Relaxed structures from a DFT study of the aqueous equilibrium [SnF3(OH)3]²⁻ + HF ⇌ [SnF4(OH)2]²⁻ + H2O

They can include metastable forms and fragments. Learned potentials proposed many of the starting structures.

A dissolved species (4 F, 2 H, 2 O and 1 Sn atoms, charge -2, singlet), relaxed in B3LYP-D4 in a continuum of water:
9
pbc="F F F"
Sn 0.12 -0.026 -0.043
F -1.725 -0.879 -0.256
F -0.685 1.421 1.153
F 1.978 0.744 0.267
F 0.899 -1.389 -1.337
O -0.178 1.176 -1.662
O 0.474 -1.239 1.556
H -0.587 2.005 -1.369
H -0.294 -1.814 1.692

A dissolved species (4 F, 2 H, 2 O and 1 Sn atoms, charge -2, singlet), relaxed in B3LYP-D4 in a continuum of water:
9
pbc="F F F"
Sn 0.087 -0.107 -0.113
F -0.916 1.12 1.175
F -1.587 -0.252 -1.273
F 1.083 -1.326 -1.391
F 1.757 0.043 1.053
O -0.49 -1.764 0.927
O 0.72 1.481 -1.224
H -1.036 -1.499 1.683
H 0.383 2.303 -0.837

A dissolved species (4 F, 2 H, 2 O and 1 Sn atoms, charge -2, singlet), relaxed in B3LYP-D4 in a continuum of water:
9
pbc="F F F"
Sn -0.104 0.222 -0.135
F 1.388 1.432 -0.799
F -0.769 0.029 -2.047
F -1.712 -0.857 0.502
F -1.28 1.875 -0.025
O 0.567 0.493 1.774
O 1.037 -1.458 -0.385
H -0.042 0.069 2.399
H 0.915 -1.805 -1.283

A dissolved species with 12 outer waters (4 F, 26 H, 14 O and 1 Sn atoms, charge -2, singlet), relaxed in B3LYP-D4 in a continuum of water:
45
pbc="F F F"
Sn -0.738 -0.042 -0.901
F 0.956 0.761 -1.726
F -1.582 0.039 -2.78
F -2.554 -0.597 -0.173
F -1.397 1.871 -0.782
O 0.161 0.019 0.915
O -0.15 -1.939 -1.29
H -0.403 -0.311 1.66
H -0.526 -2.283 -2.125
O -3.315 0.724 2.108
H -2.794 1.557 2.04
H -3.155 0.278 1.249
O 4.554 2.087 -0.441
H 4.824 2.062 0.489
H 4.206 1.177 -0.63
O -1.758 3.025 1.621
H -1.72 2.712 0.691
H -0.819 2.92 1.898
O 1.966 3.135 -0.663
H 2.91 2.867 -0.576
H 1.546 2.358 -1.084
O -1.492 -3.467 2.279
H -1.388 -4.129 2.978
H -0.671 -3.544 1.722
O 0.7 -3.55 0.674
H 0.357 -3.016 -0.093
H 1.383 -2.958 1.053
O -1.241 -0.846 3.112
H -1.411 -1.787 2.871
H -2.066 -0.355 2.893
O 3.395 -0.315 -1.057
H 3.162 -0.741 -0.199
H 2.535 0.03 -1.377
O -1.391 -2.427 -3.881
H -2.239 -2.89 -3.805
H -1.593 -1.495 -3.653
O 0.983 2.428 1.882
H 1.351 2.823 1.059
H 0.715 1.525 1.574
O 2.393 -1.377 1.305
H 2.782 -1.107 2.15
H 1.57 -0.818 1.195
O -2.735 2.225 -3.899
H -2.318 1.433 -3.494
H -2.992 1.937 -4.787
